Relaxed structures from a DFT study of atomic H adsorbed on bare rutile GeO2(110)

They can include metastable forms and reference structures, such as a clean host or a free molecule. Learned potentials proposed many of the starting structures, and made any amorphous part.

A slab (Ge48HO96, net moment 1 μB), relaxed in r2SCAN+rVV10 with the first 72 atoms held:
145
Lattice="10.6193 0 0 3.3333 10.0826 0 0 0 29" pbc="T T F"
O 6.471 0.84 5
O 8.796 2.521 5
O 11.121 4.201 5
O 2.828 5.881 5
O 5.153 7.562 5
O 7.479 9.242 5
Ge 5.308 0 6.067
Ge 7.633 1.681 6.067
Ge 9.959 3.361 6.067
Ge 12.284 5.041 6.067
Ge 3.99 6.722 6.067
Ge 6.316 8.402 6.067
O 8.778 0.096 6.162
O 4.163 1.584 6.163
O 11.103 1.776 6.162
O 6.489 3.264 6.163
O 2.809 3.457 6.162
O 8.814 4.944 6.163
O 5.135 5.137 6.162
O 11.139 6.625 6.163
O 7.46 6.818 6.162
O 2.846 8.305 6.163
O 9.786 8.498 6.162
O 5.171 9.986 6.163
Ge 10.618 0 6.459
Ge 2.324 1.68 6.459
Ge 4.649 3.361 6.459
Ge 6.975 5.041 6.459
Ge 9.3 6.722 6.459
Ge 11.626 8.402 6.459
O 6.47 0.84 7.44
O 8.796 2.52 7.44
O 11.121 4.2 7.44
O 2.827 5.881 7.44
O 5.153 7.561 7.44
O 7.478 9.242 7.44
O 10.617 0 8.256
O 2.323 1.68 8.256
O 4.649 3.361 8.256
O 6.974 5.041 8.256
O 9.299 6.722 8.256
O 11.625 8.402 8.256
Ge 6.47 0.84 9.282
Ge 8.795 2.52 9.282
Ge 11.121 4.2 9.282
Ge 2.827 5.881 9.282
Ge 5.152 7.561 9.282
Ge 7.478 9.242 9.282
O 8.347 0.692 9.391
O 4.593 0.988 9.39
O 10.672 2.372 9.391
O 6.918 2.668 9.39
O 2.378 4.053 9.391
O 9.244 4.349 9.39
O 4.704 5.733 9.391
O 11.569 6.029 9.39
O 7.029 7.413 9.391
O 3.276 7.71 9.39
O 9.355 9.094 9.391
O 5.601 9.39 9.39
Ge 1.161 0.84 9.512
Ge 3.486 2.52 9.512
Ge 5.811 4.201 9.512
Ge 8.137 5.881 9.512
Ge 10.462 7.562 9.512
Ge 12.788 9.242 9.512
O 10.617 -0.001 10.677
O 2.323 1.68 10.677
O 4.649 3.36 10.677
O 6.974 5.041 10.677
O 9.3 6.721 10.677
O 11.625 8.402 10.677
O 6.473 0.837 11.259
O 8.796 2.52 11.257
O 11.123 4.197 11.259
O 2.823 5.889 11.258
O 5.149 7.566 11.256
O 7.472 9.248 11.258
Ge 5.307 0.001 12.422
Ge 7.629 1.685 12.418
Ge 9.955 3.366 12.418
Ge 12.283 5.042 12.422
Ge 3.992 6.718 12.418
Ge 6.317 8.399 12.418
O 4.201 1.535 12.547
O 2.773 3.511 12.54
O 5.097 5.189 12.546
O 11.173 6.573 12.547
O 7.423 6.87 12.546
O 9.745 8.549 12.54
Ge 10.616 0 12.626
O 8.748 0.149 12.559
Ge 2.326 1.685 12.615
O 11.062 1.821 12.559
O 6.524 3.215 12.552
Ge 4.649 3.363 12.649
O 8.849 4.895 12.552
Ge 6.973 5.043 12.646
Ge 9.297 6.722 12.649
O 2.883 8.262 12.563
Ge 11.619 8.4 12.615
O 5.199 9.936 12.563
O 6.477 0.836 13.688
O 8.797 2.518 13.68
O 11.122 4.193 13.688
O 2.826 5.885 13.685
O 5.153 7.561 13.679
O 7.475 9.244 13.685
O 10.613 0.004 14.548
O 2.332 1.701 14.469
O 4.647 3.37 14.506
O 6.969 5.047 14.502
O 9.291 6.726 14.506
O 11.602 8.399 14.468
Ge 6.467 0.84 15.486
Ge 8.786 2.533 15.469
Ge 11.122 4.204 15.486
Ge 2.82 5.888 15.482
Ge 5.15 7.564 15.472
Ge 7.474 9.251 15.482
O 8.334 0.737 15.802
Ge 1.222 0.887 15.752
O 4.623 0.946 15.78
O 10.633 2.398 15.801
O 6.958 2.611 15.785
O 2.341 4.106 15.788
O 9.286 4.293 15.785
O 4.654 5.802 15.796
O 11.6 5.988 15.78
O 6.98 7.483 15.796
O 3.301 7.691 15.764
O 9.316 9.147 15.788
Ge 12.723 9.198 15.752
O 5.611 9.36 15.764
Ge 3.507 2.544 15.884
Ge 5.812 4.211 15.874
Ge 8.126 5.884 15.874
Ge 10.432 7.549 15.884
O 2.313 1.681 16.923
O 6.972 5.043 16.948
O 11.627 8.411 16.923
O 4.659 3.373 16.96
O 9.284 6.715 16.96
O 3.369 10.029 16.962
H 10.338 0.385 17.76
